Relaxed structures: Fm-3m Al(111) on P-3m1 Nd2O3(0001)

13 cells of Al(111) on 7 of Nd2O3(0001), with [13-4] along [5-4-10]; the film is strained by +0.2% and +0.2% in the plane and +0.0% along its normal. The learned potential PET-MAD placed the film on the substrate, for up to three pairs of terminations. DFT then relaxed up to 6 Å on each side of the interface, with the rest of the substrate held and the rest of the film rigid, and the same atoms of each slab alone.

The interface (Al78Nd56O84), relaxed in r2SCAN+rVV10:
218
Lattice="-1.9206 9.9797 0 -7.6823 -6.6531 0 0 0 50.4" pbc="T T F"
O -7.683 -4.437 6.791
O -5.762 -1.111 6.791
O -1.921 -1.111 6.791
O -7.683 2.216 6.791
O -3.842 2.216 6.791
O -5.762 5.542 6.791
O -1.921 5.543 6.791
Nd -7.684 -2.221 7.474
Nd -3.842 -2.221 7.474
Nd -5.763 1.106 7.474
Nd -1.922 1.106 7.474
Nd -7.684 4.432 7.474
Nd -3.842 4.432 7.474
Nd -1.922 7.759 7.474
O -7.679 -6.647 9.043
O -5.758 -3.32 9.043
O -7.679 0.006 9.043
O -3.838 0.006 9.043
O -5.758 3.333 9.043
O -1.917 3.333 9.043
O -3.838 6.659 9.043
Nd -7.684 -4.436 10.575
Nd -5.764 -1.11 10.575
Nd -1.923 -1.11 10.575
Nd -7.684 2.217 10.575
Nd -3.843 2.217 10.575
Nd -5.764 5.543 10.575
Nd -1.923 5.543 10.575
O -7.681 -2.217 11.27
O -3.839 -2.217 11.27
O -5.76 1.11 11.27
O -1.919 1.11 11.27
O -7.681 4.437 11.27
O -3.839 4.437 11.27
O -1.919 7.763 11.27
O -7.682 -4.435 13.081
O -5.762 -1.109 13.081
O -1.921 -1.109 13.081
O -7.682 2.218 13.081
O -3.841 2.218 13.081
O -5.762 5.544 13.081
O -1.921 5.544 13.081
Nd -7.682 -2.218 13.723
Nd -3.841 -2.218 13.723
Nd -5.762 1.109 13.723
Nd -1.921 1.109 13.723
Nd -7.682 4.435 13.723
Nd -3.841 4.435 13.723
Nd -1.921 7.762 13.723
O -5.762 -3.327 15.2
O -7.682 0 15.2
O -3.841 0 15.2
O 0 0 15.2
O -5.762 3.327 15.2
O -1.921 3.327 15.2
O -3.841 6.653 15.2
Nd -7.682 -4.435 16.678
Nd -5.762 -1.109 16.678
Nd -1.921 -1.109 16.678
Nd -7.682 2.218 16.678
Nd -3.841 2.218 16.678
Nd -5.762 5.544 16.678
Nd -1.921 5.544 16.678
O -7.682 -2.218 17.32
O -3.841 -2.218 17.32
O -5.762 1.109 17.32
O -1.921 1.109 17.32
O -7.682 4.435 17.32
O -3.841 4.435 17.32
O -1.921 7.762 17.32
O -7.682 -4.435 19.064
O -5.762 -1.109 19.064
O -1.921 -1.109 19.064
O -7.682 2.218 19.064
O -3.841 2.218 19.064
O -5.762 5.544 19.064
O -1.921 5.544 19.064
Nd -7.682 -2.218 19.707
Nd -3.841 -2.218 19.707
Nd -5.762 1.109 19.707
Nd -1.921 1.109 19.707
Nd -7.682 4.435 19.707
Nd -3.841 4.435 19.707
Nd -1.921 7.762 19.707
O -5.762 -3.327 21.184
O -7.682 0 21.184
O -3.841 0 21.184
O 0 0 21.184
O -5.762 3.327 21.184
O -1.921 3.327 21.184
O -3.841 6.653 21.184
Nd -7.682 -4.435 22.662
Nd -5.762 -1.109 22.662
Nd -1.921 -1.109 22.662
Nd -7.682 2.218 22.662
Nd -3.841 2.218 22.662
Nd -5.762 5.544 22.662
Nd -1.921 5.544 22.662
O -7.682 -2.218 23.304
O -3.841 -2.218 23.304
O -5.762 1.109 23.304
O -1.921 1.109 23.304
O -7.682 4.435 23.304
O -3.841 4.435 23.304
O -1.921 7.762 23.304
O -3.868 2.243 24.979
O -7.703 -4.434 25.064
O -7.72 2.249 25.086
O -1.856 5.513 25.054
O -5.713 5.615 25.119
O -5.792 -1.191 25.175
O -1.917 -1.14 25.153
Nd -5.773 1.079 25.644
Nd -1.965 1.135 25.686
Nd -3.79 4.432 25.675
Nd -7.658 4.491 25.655
Nd -1.901 7.689 25.71
Nd -3.845 -2.157 25.825
Nd -7.727 -2.291 25.906
O -3.95 0.293 27.096
O -2.131 3.179 27.109
O -7.598 0.265 27.194
O -5.723 3.388 27.194
O -5.808 -3.838 27.324
O -3.442 6.484 27.394
O -0.065 0.041 27.459
O -3.8 -2.124 28.329
O -7.696 -2.217 28.419
Nd -7.623 2.286 28.422
Nd -3.858 2.235 28.452
Nd -5.731 5.581 28.614
Nd -1.805 -1.099 28.827
Nd -5.776 -1.026 28.793
Nd -7.576 -4.477 28.893
Nd -1.915 5.571 28.956
O -2.133 1.104 29.531
O -5.794 1.253 29.453
O -3.896 4.324 29.519
O -7.44 4.325 29.59
O -1.668 7.907 29.583
Al -2.724 1.23 31.295
Al -5.759 1.488 31.274
Al -8.844 1.582 31.348
Al -4.083 3.904 31.3
Al -7.118 4.036 31.367
Al -6.213 -3.252 31.806
Al -4.548 -0.981 31.867
Al -7.435 -0.775 31.869
Al -1.321 3.568 31.882
Al -5.376 6.351 31.896
Al -7.81 -5.697 32.042
Al -1.861 -1.339 32.03
Al -2.594 6.062 32.086
Al -5.638 3.166 33.926
Al -6.065 -1.696 34.126
Al -4.454 0.654 34.078
Al -7.237 0.888 34.059
Al -2.867 2.896 34.101
Al -6.848 5.677 34.099
Al -7.702 -4.005 34.193
Al -3.284 -1.972 34.193
Al -1.676 0.359 34.206
Al -8.401 3.389 34.161
Al -1.193 5.18 34.194
Al -4.06 5.416 34.185
Al -2.337 7.789 34.178
Al -6.362 -4.941 36.434
Al -4.737 -2.638 36.434
Al -7.544 -2.382 36.434
Al -3.111 -0.335 36.434
Al -5.918 -0.079 36.434
Al -8.726 0.176 36.434
Al -1.486 1.968 36.434
Al -4.293 2.224 36.434
Al -7.1 2.479 36.434
Al -2.668 4.527 36.434
Al -5.475 4.782 36.434
Al -3.85 7.085 36.434
Al -2.225 9.388 36.434
Al -7.839 -5.624 38.73
Al -6.214 -3.321 38.73
Al -1.782 -1.274 38.73
Al -4.589 -1.018 38.73
Al -7.396 -0.762 38.73
Al -2.964 1.285 38.73
Al -5.771 1.541 38.73
Al -8.578 1.797 38.73
Al -1.339 3.588 38.73
Al -4.146 3.844 38.73
Al -6.953 4.1 38.73
Al -2.521 6.147 38.73
Al -5.327 6.403 38.73
Al -7.69 -4.007 41.022
Al -3.258 -1.96 41.022
Al -6.065 -1.704 41.022
Al -1.633 0.343 41.022
Al -4.44 0.599 41.022
Al -7.247 0.855 41.022
Al -2.815 2.902 41.022
Al -5.622 3.158 41.022
Al -8.429 3.414 41.022
Al -1.19 5.205 41.022
Al -3.997 5.461 41.022
Al -6.804 5.717 41.022
Al -2.372 7.764 41.022
Al -6.364 -4.949 43.337
Al -4.739 -2.646 43.337
Al -7.546 -2.39 43.337
Al -3.114 -0.343 43.337
Al -5.921 -0.087 43.337
Al -8.728 0.169 43.337
Al -1.489 1.96 43.337
Al -4.296 2.216 43.337
Al -7.103 2.472 43.337
Al -2.671 4.519 43.337
Al -5.478 4.775 43.337
Al -3.853 7.078 43.337
Al -2.228 9.381 43.337

The strained slab of Fm-3m Al(111) alone (Al78), relaxed in r2SCAN+rVV10:
78
Lattice="-1.9206 9.9797 0 -7.6823 -6.6531 0 0 0 25.6" pbc="T T F"
Al -7.878 -5.609 7.057
Al -6.253 -3.306 7.057
Al -1.821 -1.259 7.057
Al -4.628 -1.003 7.057
Al -7.435 -0.747 7.057
Al -3.003 1.3 7.057
Al -5.81 1.556 7.057
Al -8.617 1.811 7.057
Al -1.378 3.603 7.057
Al -4.185 3.859 7.057
Al -6.992 4.114 7.057
Al -2.56 6.162 7.057
Al -5.367 6.417 7.057
Al -4.912 -4.249 9.382
Al -7.719 -3.994 9.382
Al -3.287 -1.946 9.382
Al -6.094 -1.691 9.382
Al -1.662 0.357 9.382
Al -4.469 0.612 9.382
Al -7.276 0.868 9.382
Al -2.844 2.915 9.382
Al -5.651 3.171 9.382
Al -8.458 3.427 9.382
Al -1.219 5.218 9.382
Al -4.026 5.474 9.382
Al -2.401 7.777 9.382
Al -6.394 -4.925 11.652
Al -4.769 -2.622 11.652
Al -7.575 -2.366 11.652
Al -3.143 -0.319 11.652
Al -5.95 -0.063 11.652
Al -8.757 0.192 11.652
Al -1.518 1.984 11.652
Al -4.325 2.239 11.652
Al -7.132 2.495 11.652
Al -2.7 4.543 11.652
Al -5.507 4.798 11.652
Al -3.882 7.101 11.652
Al -2.257 9.404 11.652
Al -7.871 -5.608 13.948
Al -6.246 -3.305 13.948
Al -1.814 -1.258 13.948
Al -4.621 -1.002 13.948
Al -7.428 -0.746 13.948
Al -2.996 1.301 13.948
Al -5.803 1.557 13.948
Al -8.61 1.813 13.948
Al -1.371 3.604 13.948
Al -4.178 3.86 13.948
Al -6.985 4.116 13.948
Al -2.552 6.163 13.948
Al -5.359 6.419 13.948
Al -4.915 -4.247 16.241
Al -7.722 -3.991 16.241
Al -3.29 -1.944 16.241
Al -6.097 -1.688 16.241
Al -1.665 0.359 16.241
Al -4.472 0.615 16.241
Al -7.279 0.871 16.241
Al -2.847 2.918 16.241
Al -5.654 3.174 16.241
Al -8.461 3.43 16.241
Al -1.222 5.221 16.241
Al -4.029 5.477 16.241
Al -2.403 7.78 16.241
Al -6.396 -4.933 18.556
Al -4.771 -2.63 18.556
Al -7.578 -2.374 18.556
Al -3.146 -0.327 18.556
Al -5.953 -0.071 18.556
Al -8.76 0.185 18.556
Al -1.521 1.976 18.556
Al -4.328 2.232 18.556
Al -7.135 2.488 18.556
Al -2.703 4.535 18.556
Al -5.51 4.791 18.556
Al -3.885 7.094 18.556
Al -2.26 9.397 18.556
